Relaxed structures from a DFT study of W at the (10-12)[1-210] symmetric tilt grain boundary in hcp Ru

They can include metastable forms and reference structures, such as a clean host or a free molecule. Learned potentials proposed many of the starting structures, and made any amorphous part.

A bicrystal and its third vector (Ru127W), relaxed in r2SCAN:
128
Lattice="5.4082 6.3328 0 -5.4082 6.3328 0 0 0 25.3934" pbc="T T T"
Ru 0.001 1.257 0
Ru -2.703 3.849 0
Ru 0.001 3.848 0
Ru 2.705 3.849 0
Ru -2.703 7.591 0
Ru 0.001 7.59 0
Ru 2.705 7.591 0
Ru 0.001 10.181 0
Ru -4.055 5.697 1.309
Ru -1.351 5.697 1.309
Ru 1.353 5.696 1.309
Ru 4.057 5.696 1.309
Ru -1.351 2.963 1.951
Ru 1.353 2.963 1.952
Ru -1.351 9.296 1.952
Ru 1.354 9.296 1.951
Ru 0.001 0.97 2.92
Ru -2.703 7.302 2.921
Ru 0.001 7.303 2.921
Ru 2.705 7.301 2.921
Ru -2.703 4.724 3.441
Ru 0.001 4.723 3.442
Ru 2.705 4.723 3.442
Ru 0.001 11.056 3.442
Ru -1.351 2.733 4.531
Ru 1.353 2.732 4.532
Ru -1.351 9.065 4.532
Ru 1.352 9.066 4.531
Ru -4.054 6.473 5.025
Ru -1.352 6.473 5.025
Ru 1.353 6.475 5.024
Ru 4.058 6.475 5.024
Ru -2.703 4.459 6.076
Ru 0.002 4.462 6.074
Ru 2.705 4.463 6.074
Ru 0.001 10.795 6.074
Ru 0.001 1.863 6.62
Ru -2.703 8.196 6.621
Ru 0.002 8.195 6.62
Ru 2.705 8.196 6.62
Ru -4.054 6.183 7.669
Ru -1.352 6.183 7.669
Ru 1.35 6.186 7.664
Ru 4.061 6.187 7.664
Ru -1.351 3.59 8.164
Ru 1.356 3.592 8.163
Ru -1.352 9.925 8.163
Ru 1.355 9.923 8.164
Ru 0.001 1.598 9.242
Ru 0.002 7.931 9.242
Ru -2.703 7.933 9.254
Ru 2.706 7.927 9.257
Ru 2.705 5.35 9.773
Ru -2.703 5.354 9.775
Ru 0.004 5.356 9.77
Ru -0.001 11.689 9.771
Ru -1.35 3.366 10.747
Ru 1.348 3.361 10.745
Ru -1.346 9.694 10.745
Ru 1.352 9.699 10.747
Ru -4.059 6.954 11.383
Ru -1.346 6.953 11.383
Ru 1.348 6.982 11.366
Ru 4.063 6.982 11.365
Ru 0.007 2.47 12.697
Ru -2.703 5.058 12.694
Ru 0.021 5.053 12.694
W 2.706 5.056 12.696
Ru -2.703 8.796 12.698
Ru -0.004 8.803 12.697
Ru 2.706 8.804 12.697
Ru -0.018 11.385 12.693
Ru -4.06 6.951 14.009
Ru -1.346 6.951 14.009
Ru 1.347 6.98 14.026
Ru 4.063 6.98 14.026
Ru -1.349 3.368 14.646
Ru 1.348 3.363 14.649
Ru -1.344 9.695 14.649
Ru 1.353 9.701 14.646
Ru -2.703 5.355 15.621
Ru 0.004 5.357 15.625
Ru 2.706 5.351 15.622
Ru -0.001 11.69 15.626
Ru 0 1.599 16.15
Ru -2.703 7.934 16.136
Ru 0.003 7.932 16.15
Ru 2.705 7.928 16.134
Ru -1.352 3.59 17.23
Ru 1.355 3.592 17.23
Ru -1.353 9.925 17.23
Ru 1.353 9.923 17.23
Ru -4.054 6.185 17.725
Ru -1.352 6.185 17.724
Ru 1.35 6.188 17.73
Ru 4.061 6.188 17.73
Ru 0.001 1.862 18.775
Ru -2.703 8.196 18.773
Ru 0.002 8.195 18.775
Ru 2.706 8.196 18.774
Ru -2.703 4.46 19.316
Ru 0.002 4.463 19.318
Ru 2.705 4.463 19.318
Ru 0.001 10.795 19.318
Ru -4.054 6.472 20.368
Ru -1.352 6.472 20.368
Ru 1.353 6.473 20.369
Ru 4.058 6.473 20.369
Ru -1.35 2.733 20.862
Ru 1.354 2.733 20.861
Ru -1.35 9.065 20.861
Ru 1.354 9.066 20.862
Ru -2.703 4.724 21.953
Ru 0.001 4.723 21.953
Ru 2.705 4.723 21.953
Ru 0.001 11.056 21.953
Ru 0.001 0.97 22.471
Ru -2.703 7.302 22.471
Ru 0.001 7.303 22.471
Ru 2.705 7.301 22.471
Ru -1.351 2.963 23.442
Ru 1.353 2.963 23.442
Ru -1.351 9.296 23.442
Ru 1.354 9.296 23.442
Ru -4.055 5.697 24.084
Ru -1.351 5.697 24.084
Ru 1.353 5.696 24.084
Ru 4.057 5.696 24.084

A bicrystal and its third vector (Ru63W), relaxed in r2SCAN:
64
Lattice="5.4082 0 0 2.7041 6.3328 -0.0002 0 -0.0009 25.4049" pbc="T T T"
Ru 2.705 1.263 -0.002
Ru 5.409 1.266 0.001
Ru 2.705 3.852 0
Ru 5.409 3.854 0.001
Ru 4.058 5.702 1.308
Ru 6.761 5.702 1.309
Ru 1.352 2.969 1.952
Ru 4.058 2.968 1.952
Ru 2.705 0.973 2.922
Ru 5.409 0.973 2.922
Ru 2.705 4.729 3.443
Ru 5.409 4.73 3.444
Ru 1.352 2.736 4.533
Ru 4.058 2.737 4.533
Ru 1.352 0.147 5.025
Ru 4.058 0.146 5.025
Ru 2.705 4.462 6.075
Ru 5.409 4.469 6.076
Ru 2.705 1.865 6.623
Ru 5.409 1.871 6.627
Ru 4.056 6.191 7.663
Ru 6.762 6.192 7.663
Ru 4.054 3.596 8.169
Ru 6.764 3.596 8.169
Ru 5.409 1.606 9.242
Ru 2.705 1.589 9.256
Ru 2.705 5.363 9.766
Ru 5.409 5.353 9.774
Ru 4.045 3.373 10.755
Ru 6.774 3.374 10.755
Ru 1.342 0.639 11.367
Ru 4.069 0.64 11.367
Ru 2.704 2.44 12.703
Ru 5.41 2.482 12.703
Ru 2.705 5.019 12.705
W 5.409 5.068 12.701
Ru 1.342 0.639 14.038
Ru 4.068 0.639 14.039
Ru 4.045 3.373 14.651
Ru 6.774 3.374 14.651
Ru 2.705 5.363 15.639
Ru 5.409 5.353 15.633
Ru 2.705 1.588 16.15
Ru 5.409 1.606 16.164
Ru 4.054 3.595 17.237
Ru 6.764 3.595 17.236
Ru 4.056 6.191 17.742
Ru 6.762 6.191 17.742
Ru 2.705 1.865 18.783
Ru 5.409 1.87 18.778
Ru 2.705 4.461 19.33
Ru 5.409 4.469 19.33
Ru 1.352 0.146 20.381
Ru 4.058 0.146 20.381
Ru 1.352 2.736 20.873
Ru 4.058 2.736 20.873
Ru 2.705 4.728 21.963
Ru 5.409 4.729 21.96
Ru 2.705 0.973 22.485
Ru 5.409 0.972 22.484
Ru 1.352 2.968 23.453
Ru 4.058 2.968 23.453
Ru 4.057 5.7 24.097
Ru 6.761 5.7 24.096

A bicrystal and its third vector (Ru31W), relaxed in r2SCAN:
32
Lattice="2.7041 0 0 0 6.3328 0 0 -0.0001 25.4345" pbc="T T T"
Ru 0 1.265 -0.001
Ru 0 3.852 0.001
Ru 1.352 5.703 1.308
Ru 1.352 2.971 1.953
Ru 0 0.975 2.922
Ru 0 4.732 3.447
Ru 1.352 2.741 4.534
Ru 1.352 0.151 5.022
Ru 0 4.465 6.081
Ru 0 1.87 6.631
Ru 1.352 6.199 7.659
Ru 1.352 3.599 8.175
Ru 0 1.59 9.248
Ru 0 5.355 9.779
Ru 1.352 3.379 10.766
Ru 1.352 0.663 11.345
Ru 0 2.448 12.718
W 0 5.019 12.718
Ru 1.352 0.662 14.091
Ru 1.352 3.379 14.67
Ru 0 5.353 15.657
Ru 0 1.588 16.188
Ru 1.352 3.596 17.261
Ru 1.352 6.196 17.777
Ru 0 1.867 18.805
Ru 0 4.463 19.356
Ru 1.352 0.148 20.415
Ru 1.352 2.738 20.902
Ru 0 4.729 21.989
Ru 0 0.972 22.514
Ru 1.352 2.969 23.484
Ru 1.352 5.701 24.127
